Relaxed structures: amorphous SiO2/HfO2 with an oxide layer of 50% Ac and 50% Ce

Each slab has the added oxide between SiO2 below and HfO2 above. Learned potentials melted, quenched and relaxed it. DFT then relaxed only its middle, for up to 12 steps.

A slab (Ac4Ce4Hf24O110Si24), relaxed in r2SCAN:
166
Lattice="10.5 0 0 0 10.5 0 0 0 30" pbc="T T F"
O 4.412 6.795 5.415
O 7.144 5.593 5.516
O 6.762 8.245 5.554
O 9.366 8.758 5.563
O 7.743 0.365 5.749
O 1.712 7.989 5.745
Si 6.051 6.814 5.93
O 9.973 4.476 5.997
O 1.966 5.513 5.951
Si 2.872 6.86 6.136
Si 7.913 9.271 6.144
O 7.751 3.126 6.294
Si 8.308 4.665 6.32
O 5.55 1.588 6.425
Si 0.274 8.526 6.383
Si 7.18 1.645 6.624
Si 0.908 4.649 6.857
O 0.64 10.018 6.874
O 3.124 0.401 6.975
O 1.903 3.441 7.38
Si 4.538 0.977 7.543
O 5.881 6.712 7.542
O 10.245 7.582 7.583
O 8.402 5.485 7.717
O 3.268 7.054 7.713
Si 1.796 0.036 7.845
O 7.734 9.245 7.792
O 4.245 4.676 7.918
O 7.498 1.3 8.202
O 0.429 5.288 8.289
Si 4.544 6.226 8.3
Si 3.195 3.532 8.392
Si 9.655 6.299 8.368
O 5.365 10.351 8.393
O 4.045 2.17 8.5
O 1.057 1.199 8.74
Si 6.973 10.341 8.751
O 2.264 9.379 8.891
O 9.175 6.851 9.796
O 2.716 3.841 9.915
O 4.576 6.408 9.918
Si 0.829 0.99 10.345
O 7.283 10.284 10.29
O 9.949 0.168 10.436
O 6.682 7.732 10.429
Si 2.547 9.122 10.463
O 4.137 8.858 10.777
Si 5.149 7.572 10.938
O 0.746 2.458 11.04
Si 8.172 7.328 10.974
O 1.74 7.806 10.966
O 1.986 0.056 11.08
Si 1.741 3.753 11.215
Si 8.609 10.241 11.213
O 1.019 5.222 11.317
O 8.732 8.694 11.667
O 8.061 6.072 11.955
Si 1.289 6.66 12.043
O 8.329 0.901 12.267
O 5.178 7.075 12.481
O 2.585 3.533 12.583
O 6.202 4.363 12.709
O 8.69 3.592 12.799
Si 7.711 4.889 13.001
Ce 4.221 5.036 13.049
O 0.094 7.183 12.984
O 2.438 6.499 13.222
Si 8.609 2.054 13.346
O 9.879 1.681 14.238
O 6.857 9.324 14.171
O 7.333 1.934 14.36
O 7.838 5.614 14.467
O 2.043 9.504 14.511
O 4.272 1.893 14.669
Hf 1.038 7.571 14.715
Hf 5.775 0.612 14.782
Ce 6.222 7.547 14.779
Ac 1.73 1.67 14.908
O 4.803 5.569 14.951
O 4.652 9.361 15.304
O 10.043 8.512 15.67
Si 3.097 9.26 15.746
O 0.467 6.135 15.987
O 9.868 3.574 16.139
O 2.676 7.741 16.153
Ce 8.623 1.947 16.434
O 6.223 1.174 16.53
Ce 8.982 5.42 16.493
O 0.267 0.434 16.606
Ac 4.71 3.55 16.664
O 7.098 7.027 16.777
Si 9.854 9.6 16.806
O 8.357 10.142 16.904
O 2.817 10.393 16.864
O 2.351 2.841 16.978
O 7.376 3.824 17.027
Ac 1.724 6.951 18.305
O 10.464 9.096 18.299
Hf 1.559 0.207 18.458
O 3.11 4.964 18.461
O 0.333 4.919 18.639
O 5.18 8.386 18.636
O 0.3 1.873 18.731
O 8.168 1.969 18.683
O 5.627 5.157 18.718
Ac 6.652 10.431 18.651
O 5.458 2.292 18.775
Hf 6.646 6.96 18.768
Hf 1.782 3.401 18.885
O 8.205 5.513 19.012
Hf 7.059 3.649 19.172
O 2.793 1.479 19.311
O 8.003 8.255 19.386
O 2.537 9.189 19.37
Hf 9.542 1.765 20.305
Hf 9.745 5.124 20.32
Hf 4.241 5.239 20.278
Hf 9.603 8.967 20.332
Hf 4.348 1.968 20.406
O 3.078 6.855 20.418
Hf 4.148 8.575 20.355
O 8.389 0.09 20.476
O 8.435 3.531 20.641
O 3.102 3.593 20.564
O 0.018 7.052 20.633
O 0.439 0.048 20.689
O 5.131 0.013 20.699
O 0.462 3.497 20.794
O 5.67 6.956 20.765
O 5.701 3.609 20.86
O 9.711 1.781 22.44
O 9.71 5.279 22.44
O 9.709 8.78 22.44
O 4.457 1.782 22.464
O 4.456 5.281 22.463
O 4.456 8.781 22.464
O 1.739 1.774 22.649
O 6.984 1.783 22.648
O 1.738 5.276 22.646
O 6.983 5.281 22.648
O 1.739 8.777 22.649
O 6.981 8.782 22.65
Hf 0.625 0.025 22.928
Hf 5.869 0.032 22.945
Hf 0.624 3.525 22.925
Hf 5.869 3.531 22.946
Hf 0.624 7.026 22.925
Hf 5.869 7.03 22.945
Hf 3.204 1.775 24.047
Hf 8.461 1.78 24.028
Hf 3.203 5.275 24.045
Hf 8.461 5.279 24.027
Hf 3.204 8.775 24.047
Hf 8.46 8.78 24.027
O 4.499 0.029 24.419
O 9.752 0.03 24.395
O 4.5 3.529 24.421
O 9.755 3.527 24.396
O 4.5 7.027 24.42
O 9.753 7.031 24.394
O 2.056 0.025 24.468
O 7.313 0.033 24.462
O 2.056 3.525 24.463
O 7.315 3.532 24.464
O 2.056 7.025 24.463
O 7.314 7.03 24.462

A slab (Ac4Ce4Hf24O110Si24), relaxed in r2SCAN:
166
Lattice="10.5 0 0 0 10.5 0 0 0 30" pbc="T T F"
O 4.008 6.889 5.405
O 0.987 2.714 5.543
O 1.86 5.415 5.531
O 1.375 8.033 5.589
O 0.278 0.039 5.735
O 5.607 4.732 5.775
O 6.736 7.254 5.79
O 9.162 8.438 5.943
Si 2.464 6.873 6.001
O 5.872 1.86 6.126
Si 5.41 6.345 6.099
Si 0.933 4.253 6.164
Si 0.179 8.973 6.242
O 9.908 4.815 6.27
Si 1.073 1.298 6.394
O 6.916 9.828 6.388
O 2.594 0.757 6.615
Si 6.163 3.413 6.592
O 7.766 3.491 6.611
Si 7.649 8.38 6.58
Si 6.219 0.589 7.123
Si 8.824 4.387 7.41
O 2.664 7.051 7.621
O 1.383 4.031 7.694
O 5.21 6.527 7.697
O 4.829 0.07 7.819
O 0.377 8.959 7.84
O 0.527 1.597 7.924
Si 3.307 0.58 8.07
O 5.564 3.476 8.093
O 8.032 5.595 8.09
O 7.292 1.156 8.235
O 7.77 8.082 8.191
Si 3.836 6.4 8.548
O 3.392 2.081 8.693
Si 0.557 3.048 8.673
O 9.531 3.603 8.651
O 3.46 4.846 8.671
Si 4.21 3.451 8.957
O 2.446 10.055 9.033
Si 7.906 6.792 9.178
Si 0.944 9.478 9.269
Si 7.461 1.068 9.821
O 3.968 6.94 10.043
O 1.248 3.194 10.097
O 6.594 6.734 10.13
O 10.461 10.477 10.057
O 9.186 6.716 10.176
O 1.211 8.242 10.28
O 7.678 10.01 10.43
O 4.67 3.371 10.539
O 8.436 1.978 10.627
O 5.928 1.032 10.69
Si 5.288 7.286 10.916
O 5.262 8.929 10.88
Si 6.328 9.983 11.39
Si 4.935 2.175 11.604
Si 0.77 3.572 11.589
O 9.95 4.543 11.581
Si 9.554 6.124 11.68
Ce 9.532 0.479 11.943
O 3.68 1.218 11.875
Si 1.234 8.179 11.889
O 0.324 2.148 12.241
O 0.444 6.815 12.229
O 5.224 6.78 12.433
O 2.722 8.106 12.52
O 1.869 4.149 12.591
O 8.347 6.487 12.652
O 0.626 9.486 12.678
O 5.808 2.548 12.883
O 6.651 9.929 12.935
Ce 2.997 10.313 13.389
Ac 3.122 5.863 13.649
O 8.685 1.258 13.803
Ac 6.916 7.316 14.193
O 4.42 0.715 14.616
Ac 10.452 3.028 14.575
O 1.477 0.799 14.686
Ce 6.637 1.441 14.703
O 10.247 5.423 14.749
O 5.4 5.436 14.977
O 2.673 9.06 15.336
O 10.013 8.064 15.351
O 3.255 3.95 15.566
Hf 0.689 9.641 15.706
Si 9.833 6.502 15.839
Si 4.808 4.336 16.008
O 2.79 6.496 16.012
O 6.686 10.439 16.165
O 5.514 2.903 16.329
O 8.715 3.04 16.279
O 8.198 6.44 16.254
Ac 3.101 1.339 16.637
O 10.293 0.507 16.817
O 1.042 3.408 16.793
O 0.344 6.226 17.116
O 5.322 7.738 17.188
Hf 3.207 8.122 17.191
Hf 2.342 4.971 17.305
O 4.535 4.976 17.524
O 1.527 9.399 17.552
Hf 6.835 6.584 17.827
O 4.145 9.919 17.846
Ce 9.704 3.148 17.982
Hf 6.13 9.904 17.998
O 7.645 8.457 18.169
O 3.26 2.997 18.366
O 6.857 4.578 18.433
O 2.378 6.831 18.576
O 8.811 1.203 18.687
O 6.014 1.4 18.669
O 9.225 5.262 18.713
Hf 10.497 10.426 18.75
Hf 5.353 3.269 18.879
O 10.111 8.399 19.048
Hf 0.328 6.498 19.132
O 1.242 1.396 19.325
O 1.315 4.539 19.301
O 6.984 6.717 19.899
Hf 2.243 2.943 20.083
Hf 8.273 8.415 20.136
O 6.79 9.937 20.082
Hf 7.96 4.83 20.245
Hf 7.642 1.315 20.271
O 6.714 3.155 20.454
O 4.132 3.235 20.63
O 9.277 3.206 20.586
O 9.458 6.643 20.745
O 9.34 10.238 20.653
O 2.866 1.44 22.322
O 8.117 1.444 22.311
O 2.866 4.939 22.322
O 8.12 4.945 22.308
O 2.862 8.447 22.323
O 8.116 8.454 22.308
O 0.148 1.444 22.513
O 5.394 1.442 22.516
O 0.148 4.942 22.51
O 5.394 4.945 22.508
O 0.145 8.446 22.515
O 5.392 8.444 22.509
Hf 4.281 3.192 22.802
Hf 9.534 3.192 22.793
Hf 4.28 6.693 22.803
Hf 9.535 6.694 22.791
Hf 4.278 10.193 22.805
Hf 9.532 10.196 22.796
Hf 1.618 1.441 23.908
Hf 6.872 1.442 23.898
Hf 1.617 4.939 23.906
Hf 6.87 4.945 23.893
Hf 1.616 8.443 23.909
Hf 6.869 8.445 23.894
O 0.47 3.193 24.329
O 2.914 3.189 24.278
O 5.725 3.197 24.324
O 8.165 3.195 24.264
O 0.472 6.691 24.324
O 2.915 6.692 24.278
O 5.726 6.695 24.322
O 8.167 6.697 24.261
O 0.47 10.194 24.329
O 2.914 10.192 24.284
O 5.724 10.191 24.327
O 8.165 10.196 24.271

A slab (Ac4Ce4Hf24O110Si24), relaxed in r2SCAN:
166
Lattice="10.5 0 0 0 10.5 0 0 0 30" pbc="T T F"
O 7.545 0.778 5.496
O 10.329 0.141 5.612
O 1.851 8.677 5.724
O 4.796 1.503 5.84
O 2.401 5.958 5.942
O 2.276 0.732 5.99
O 6.737 3.185 6.008
Si 8.825 0.057 6.225
O 4.416 7.71 6.225
O 8.548 8.969 6.22
Si 6.364 1.635 6.253
Si 1.202 10.078 6.317
O 6.147 5.694 6.42
Si 2.773 7.508 6.378
O 2.776 3.269 6.5
Si 3.366 1.736 6.607
Si 2.027 4.667 6.91
O 0.393 4.509 6.956
Si 6.69 4.343 7.121
O 9.346 6.672 7.161
Si 5.548 6.995 7.182
Si 8.456 7.984 7.486
O 8.212 4.478 7.663
O 6.854 7.806 7.694
O 8.913 0.657 7.757
O 6.475 1.238 7.835
Si 9.656 5.201 7.772
O 0.888 9.844 7.908
O 2.497 7.604 7.977
O 3.584 1.217 8.123
O 5.593 3.934 8.263
O 2.55 5.073 8.398
O 4.798 6.534 8.542
Si 7.773 1.135 8.819
O 9.142 8.653 8.79
Si 3.217 6.475 8.888
Si 0.05 9.358 9.21
O 10.115 5.268 9.319
O 8.304 2.498 9.47
Si 3.788 1.166 9.7
Si 5.334 3.902 9.897
O 0.67 8.057 9.947
O 7.502 0.123 10.046
O 4.616 2.462 10.216
O 10.496 0.075 10.271
O 2.293 1.363 10.315
O 2.993 7.088 10.411
O 4.428 10.386 10.41
O 4.396 4.98 10.595
O 6.701 3.952 10.813
Si 10.114 5.309 10.938
Si 8.085 3.104 10.958
Si 1.773 7.907 11.084
Si 1.253 0.464 11.249
O 1.104 5.085 11.425
O 9.251 4.032 11.459
O 2.034 9.512 11.505
O 9.357 6.605 11.559
O 5.444 8.362 11.598
Si 7.658 0.298 11.659
Si 4.932 9.858 11.9
O 8.069 1.858 12.001
Ac 2.515 3.399 12.041
O 6.196 0.272 12.335
Ce 5.296 6.422 12.424
O 8.657 9.825 12.435
O 0.981 1.383 12.481
O 1.355 7.445 12.57
O 3.903 10.076 13.142
Ce 9.522 7.924 13.213
O 4.378 4.67 13.396
O 3.866 7.308 13.533
O 7.302 7.035 13.727
Hf 2.532 8.767 13.804
O 0.554 9.238 14.234
O 2.447 3.369 14.458
Ac 8.603 1.19 14.89
Si 3.747 4.272 14.853
O 9.449 3.175 15.02
O 6.15 9.023 15.087
Si 7.23 7.794 15.187
O 8.659 8.633 15.223
O 4.995 3.438 15.522
O 2.823 8.843 15.801
O 3.159 5.358 15.857
Ac 0.655 4.254 16.047
O 0.213 6.862 16.005
O 6.966 6.821 16.415
Ce 4.76 9.736 16.444
O 6.364 1.33 16.511
Ce 0.227 8.898 16.453
O 10.154 0.56 16.611
O 3.715 1.339 16.592
Si 5.045 2.302 16.63
Ac 3.221 6.629 17.915
O 5.177 8.248 17.948
O 1.43 2.596 18.207
O 5.058 2.773 18.191
O 8.504 2.565 18.341
O 8.728 7.936 18.314
O 1.147 7.979 18.326
O 1.55 0.043 18.447
O 1.159 5.239 18.361
O 5.28 5.438 18.391
Hf 6.907 6.653 18.448
O 8.398 0.074 18.51
O 8.558 5.362 18.465
O 4.959 0.205 18.562
Hf 10.204 1.317 18.634
Hf 3.1 1.379 18.725
Hf 6.843 1.383 18.792
Hf 10.186 6.627 18.928
Hf 1.489 3.97 19.939
Hf 5.019 4.173 19.94
O 3.283 8.174 19.939
O 3.264 2.85 20.043
Hf 8.484 3.954 19.955
O 6.733 8.06 19.982
Hf 1.515 9.199 19.999
Hf 5 9.204 19.968
Hf 8.503 9.195 19.976
O 10.265 2.824 20.12
O 6.705 2.838 20.159
O 10.245 0.103 20.33
O 3.242 5.312 20.327
O 6.742 0.099 20.43
O 3.201 0.159 20.424
O 6.799 5.361 20.41
O 10.239 8.043 20.395
O 10.233 5.322 20.482
O 1.495 4.209 22.083
O 4.996 4.209 22.081
O 8.499 4.211 22.079
O 1.488 9.46 22.076
O 4.997 9.459 22.076
O 8.508 9.461 22.076
O 1.496 1.488 22.27
O 4.997 1.484 22.272
O 8.498 1.487 22.267
O 1.494 6.735 22.272
O 4.995 6.734 22.273
O 8.496 6.737 22.268
Hf 3.244 0.373 22.559
Hf 6.749 0.372 22.557
Hf 10.247 0.368 22.561
Hf 3.243 5.62 22.566
Hf 6.746 5.621 22.563
Hf 10.244 5.618 22.563
Hf 1.495 2.953 23.665
Hf 4.997 2.956 23.662
Hf 8.498 2.954 23.661
Hf 1.493 8.207 23.66
Hf 4.996 8.206 23.659
Hf 8.498 8.206 23.659
O 3.246 4.249 24.038
O 6.748 4.248 24.034
O 10.242 4.246 24.037
O 3.242 9.5 24.027
O 6.749 9.499 24.027
O 10.247 9.498 24.039
O 3.246 1.808 24.087
O 6.747 1.807 24.085
O 10.246 1.803 24.088
O 3.244 7.06 24.088
O 6.746 7.059 24.086
O 10.243 7.055 24.088

A slab (Ac4Ce4Hf24O110Si24), relaxed in r2SCAN:
166
Lattice="10.5 0 0 0 10.5 0 0 0 29" pbc="T T F"
O 3.939 5.173 5.037
O 6.318 6.711 5.015
O 8.316 8.392 5.193
O 9.181 1.003 5.335
O 1.421 1.264 5.268
O 1.202 4.577 5.333
O 3.978 0.631 5.469
O 8.992 4.563 5.531
O 10.44 6.802 5.541
O 5.67 9.144 5.501
O 0.269 9.429 5.469
O 6.534 1.057 5.693
Si 5.37 5.598 5.706
Si 6.825 8.054 5.776
Si 0.126 0.5 5.852
O 6.305 4.277 5.863
Si 2.709 4.539 5.925
Si 9.786 8.22 5.899
Si 10.389 5.257 6.014
Si 5.329 0.082 6.144
Si 2.78 1.459 6.138
O 3.137 3.019 6.222
Si 7.97 1.132 6.416
Si 7.769 4.099 6.521
O 8.038 2.604 7.051
O 4.993 6.322 7.107
O 2.613 5.385 7.309
O 7.034 8.044 7.405
O 0.086 0.824 7.464
O 9.595 8.329 7.515
O 8.042 10.459 7.528
O 2.591 0.856 7.638
O 10.423 5.112 7.648
O 5.168 0.045 7.767
O 7.86 4.992 7.871
Si 8.206 8.943 8.093
Si 3.793 6.082 8.15
Si 1.27 0.757 8.565
Si 9.235 4.966 8.74
O 6.56 2.188 9.106
O 4.091 4.791 9.116
O 3.54 7.39 9.086
Si 5.568 0.873 9.169
O 1.183 9.852 9.429
O 9.115 3.529 9.526
O 1.137 1.972 9.597
O 9.37 6.191 9.743
O 8.367 9.02 9.685
O 4.261 1.349 10.022
Si 7.861 2.564 10.061
O 6.316 10.368 10.182
O 8.672 1.119 10.254
O 6.016 5.61 10.524
Si 4.547 4.913 10.643
Si 3.71 7.573 10.713
Si 7.854 10.224 10.689
Si 1.065 9.25 10.936
Si 9.365 6.823 11.217
O 5.201 7.96 11.226
O 10.471 8.056 11.208
O 3.466 6.036 11.319
O 2.544 8.551 11.281
Si 4.1 1.972 11.524
Ce 0.317 2.18 11.531
O 7.498 3.115 11.487
O 4.448 3.575 11.51
O 7.845 7.232 11.625
Si 6.287 6.756 11.671
O 2.588 1.652 12.036
O 1.451 3.984 12.048
O 0.651 10.366 12.019
O 8.086 9.982 12.225
O 9.961 5.829 12.319
O 4.932 1.351 12.784
O 5.854 6.044 13.016
Ce 1.484 5.662 13.088
O 9.866 2.098 13.419
Ac 6.904 3.284 13.722
Ce 3.071 0.438 13.909
Ac 9.482 9.315 13.988
O 7.998 5.387 14.492
O 1.837 9.394 14.494
O 0.37 7.144 14.553
O 5.955 8.885 14.691
O 3.102 6.561 14.801
O 0.733 4.413 14.893
O 5.199 4.131 15.059
O 2.035 1.886 15.206
Hf 0.027 2.376 15.252
Ac 5.918 6.536 15.319
Hf 9.585 5.676 15.497
O 9.827 0.521 15.645
O 4.556 0.392 15.687
Hf 1.947 7.78 15.784
Si 5.925 9.952 15.848
O 8.931 3.522 15.97
O 8.626 7.533 15.958
O 7.322 0.183 16.145
Ac 3.222 4.053 16.262
O 1.292 6.287 16.961
O 2.51 9.163 17.286
O 5.371 9.3 17.331
O 4.554 5.736 17.399
Hf 8.966 0.364 17.51
O 10.298 2.111 17.546
O 10.279 9.132 17.515
O 9.331 5.576 17.614
Hf 3.806 0.209 17.709
O 4.489 2.128 17.666
Hf 8.833 7.628 17.94
Hf 8.745 3.62 17.993
O 7.716 1.81 18.38
O 1.986 3.703 18.532
O 6.952 7.075 18.459
O 6.899 4.176 18.554
O 7.925 9.419 18.584
O 2.212 0.568 18.981
Hf 5.523 5.676 19.039
Ce 1.145 5.757 19.026
Hf 5.846 2.38 19.072
Hf 1.077 9.222 19.068
Hf 0.933 2.155 19.218
Hf 6.108 8.912 19.194
O 2.082 7.541 19.415
O 5.028 0.291 19.469
O 10.137 0.404 19.56
O 9.988 3.768 19.628
O 10.017 7.49 19.605
O 4.684 3.914 19.729
O 4.79 7.479 19.718
O 0.732 2.159 21.286
O 5.982 2.16 21.288
O 0.732 5.668 21.284
O 5.982 5.665 21.288
O 0.734 9.166 21.285
O 5.983 9.166 21.288
O 3.455 2.169 21.481
O 8.704 2.17 21.481
O 3.455 5.668 21.482
O 8.704 5.669 21.48
O 3.455 9.168 21.481
O 8.706 9.167 21.481
Hf 4.571 0.418 21.771
Hf 9.821 0.419 21.769
Hf 4.569 3.919 21.774
Hf 9.818 3.92 21.77
Hf 4.57 7.42 21.771
Hf 9.82 7.419 21.769
Hf 1.984 2.166 22.87
Hf 7.235 2.166 22.872
Hf 1.984 5.668 22.87
Hf 7.235 5.668 22.872
Hf 1.984 9.167 22.87
Hf 7.236 9.167 22.871
O 0.691 0.418 23.242
O 5.942 0.419 23.244
O 0.692 3.92 23.24
O 5.942 3.918 23.245
O 0.691 7.42 23.242
O 5.942 7.422 23.244
O 3.132 0.418 23.294
O 8.383 0.417 23.294
O 3.132 3.918 23.298
O 8.383 3.919 23.297
O 3.132 7.417 23.295
O 8.384 7.416 23.296

A slab (Ac4Ce4Hf24O110Si24), relaxed in r2SCAN:
166
Lattice="10.5 0 0 0 10.5 0 0 0 30" pbc="T T F"
O 1.486 5.811 5.31
O 1.448 0.438 5.603
O 2.027 2.975 5.566
O 0.643 8.482 5.666
O 9.312 0.175 5.984
O 3.98 1.221 5.981
Si 1.259 4.335 6.023
O 6.756 0.891 6.146
O 10.128 4.132 6.062
Si 1.515 7.2 6.219
O 5.111 9.277 6.227
Si 0.287 9.986 6.226
Si 2.407 1.551 6.299
O 3.102 7.544 6.432
Si 5.26 0.381 6.552
Si 8.188 0.898 6.958
Si 4.492 8.036 7.11
O 7.865 5.227 7.239
O 8.543 2.497 7.285
Si 9.067 4.085 7.318
O 5.612 6.841 7.306
O 1.867 4.511 7.526
O 0.76 6.857 7.625
O 0.387 9.993 7.849
O 2.063 1.444 7.93
Si 6.961 6.324 8.105
O 5.217 0.581 8.152
O 8.077 10.421 8.304
Si 0.943 5.465 8.446
O 7.754 7.709 8.537
O 10.018 4.666 8.569
O 4.125 8.691 8.567
Si 0.948 0.635 8.85
O 10.364 1.785 9.228
Si 7.707 9.164 9.237
Si 4.861 9.972 9.26
O 6.629 5.391 9.43
O 6.238 9.39 9.846
O 8.266 3.259 9.959
O 1.472 5.743 9.95
O 1.556 0.097 10.227
O 5.71 2.912 10.258
Si 6.882 4.041 10.316
Si 9.593 2.476 10.483
O 8.706 9.298 10.484
O 4.132 0.039 10.569
Si 2.705 0.477 11.286
O 10.487 3.421 11.407
O 9.258 1.242 11.458
Si 1.365 6.283 11.484
O 0.061 7.253 11.604
O 3.131 1.961 11.724
Si 8.603 10.324 11.74
O 2.705 7.126 11.834
O 6.948 4.343 11.922
Ce 5.294 1.9 12.093
O 5.096 6.119 12.28
O 7.144 0.163 12.359
O 2.473 10.084 12.598
O 1.305 5.131 12.652
Si 9.63 7.807 12.816
O 9.512 9.48 12.828
Si 3.922 7.037 12.903
Si 0.138 3.954 12.953
Si 5.923 4.946 13.039
O 8.122 7.302 13.012
O 4.503 8.543 13.167
O 4.923 3.682 13.398
O 9.298 4.631 13.502
Si 3.619 9.809 13.742
O 4.652 0.59 13.851
O 0.833 2.938 14.007
O 10.268 7.367 14.246
O 3.49 6.438 14.344
O 6.596 5.453 14.4
Ce 7.445 9.427 14.462
Hf 8.584 5.987 14.862
Ac 2.793 3.909 15.024
O 2.864 9.548 15.12
O 8.717 0.054 15.508
O 7.787 7.765 15.596
Ac 1.556 7.412 15.823
O 5.635 9.257 15.808
O 10.276 5.276 15.974
Ac 0.36 0.858 16.245
Ac 5.524 6.892 16.365
Ce 4.82 0.597 16.496
O 3.199 1.978 16.455
O 6.231 2.153 16.639
O 7.691 5.641 16.816
O 9.093 2.799 16.865
O 3.009 5.701 16.859
Si 10.143 4.042 17.028
O 1.081 3.27 17.064
O 1.402 9.199 17.276
Hf 7.528 2.103 18.116
O 6.441 0.197 18.321
O 9.758 4.705 18.477
O 6.662 7.641 18.523
O 4.021 7.75 18.541
O 3.842 0.408 18.642
O 9.024 0.544 18.57
O 1.257 0.788 18.593
O 4.317 4.198 18.725
O 9.19 7.744 18.667
Ce 2.637 2.512 18.827
O 7.202 3.998 18.844
Hf 7.98 5.91 18.759
Hf 2.99 5.873 18.877
Hf 2.445 9.321 18.958
Hf 7.833 9.333 18.997
O 1.537 7.28 19.204
O 1.697 4.54 19.517
O 6.47 2.077 20.026
Hf 5.229 0.498 20.183
Hf 10.41 0.732 20.158
Hf 5.623 3.971 20.204
Hf 5.311 7.616 20.214
Hf 10.413 7.756 20.242
Hf 10.434 4.007 20.311
O 6.507 5.886 20.305
O 1.073 9.489 20.398
O 1.146 2.343 20.488
O 6.476 9.339 20.497
O 9.167 2.433 20.622
O 4.035 2.316 20.657
O 9.402 5.9 20.663
O 3.952 6.029 20.686
O 3.897 9.305 20.687
O 9.104 9.419 20.662
O 5.112 0.634 22.344
O 10.359 0.644 22.332
O 5.116 4.137 22.341
O 10.361 4.141 22.335
O 5.116 7.629 22.347
O 10.363 7.638 22.336
O 2.585 0.629 22.528
O 7.832 0.644 22.535
O 2.586 4.129 22.529
O 7.834 4.146 22.54
O 2.59 7.628 22.535
O 7.834 7.641 22.539
Hf 3.702 2.381 22.821
Hf 8.947 2.394 22.82
Hf 3.704 5.877 22.825
Hf 8.949 5.893 22.825
Hf 3.702 9.38 22.826
Hf 8.947 9.393 22.819
Hf 1.112 0.632 23.916
Hf 6.363 0.639 23.929
Hf 1.113 4.13 23.919
Hf 6.363 4.139 23.931
Hf 1.114 7.63 23.92
Hf 6.365 7.637 23.933
O 2.261 2.378 24.342
O 5.069 2.389 24.298
O 10.32 2.389 24.292
O 2.258 5.877 24.343
O 5.066 5.881 24.306
O 10.318 5.888 24.298
O 2.257 9.379 24.343
O 5.066 9.386 24.305
O 7.509 9.391 24.348
O 10.316 9.393 24.29
O 7.512 2.391 24.351
O 7.511 5.893 24.357
